Relaxed structures: F-43m ZnS(110) on Pnma YScO3(100)

2 cells of ZnS(110) on 1 of YScO3(100), with [001] along [001]; the film is strained by +3.9% and +0.9% in the plane and −1.2% along its normal. The learned potential PET-MAD placed the film on the substrate, for up to three pairs of terminations. DFT then relaxed up to 6 Å on each side of the interface, with the rest of the substrate held and the rest of the film rigid, and the same atoms of each slab alone.

The strained slab of F-43m ZnS(110) alone (20 S and 20 Zn atoms), relaxed in r2SCAN+rVV10:
40
Lattice="5.4169 0 0 0 7.8883 0 0 0 30.24" pbc="T T F"
S 3.9 1.966 6.599
S 3.901 5.909 6.599
Zn 2.901 3.938 7.125
Zn 2.901 7.882 7.127
Zn 5.229 1.961 8.49
Zn 5.23 5.906 8.49
S 1.121 3.933 8.567
S 1.121 7.878 8.568
S 3.847 1.955 10.422
S 3.846 5.899 10.421
Zn 2.528 3.927 10.455
Zn 2.528 7.872 10.455
Zn 5.226 1.949 12.309
S 1.122 3.921 12.308
Zn 5.226 5.893 12.309
S 1.122 7.865 12.308
S 3.83 1.949 14.183
Zn 2.518 3.921 14.184
S 3.83 5.893 14.183
Zn 2.518 7.865 14.184
Zn 5.226 1.949 16.059
S 1.122 3.921 16.058
Zn 5.226 5.893 16.059
S 1.122 7.865 16.058
S 3.83 1.949 17.933
Zn 2.518 3.921 17.934
S 3.83 5.893 17.933
Zn 2.518 7.865 17.934
Zn 5.232 1.956 19.787
S 1.135 3.928 19.823
Zn 5.232 5.9 19.787
S 1.135 7.872 19.823
S 3.829 1.962 21.679
S 3.829 5.906 21.679
Zn 2.521 3.934 21.751
Zn 2.521 7.878 21.751
Zn 0.192 1.965 23.114
Zn 0.192 5.909 23.114
S 1.194 3.937 23.641
S 1.194 7.881 23.641
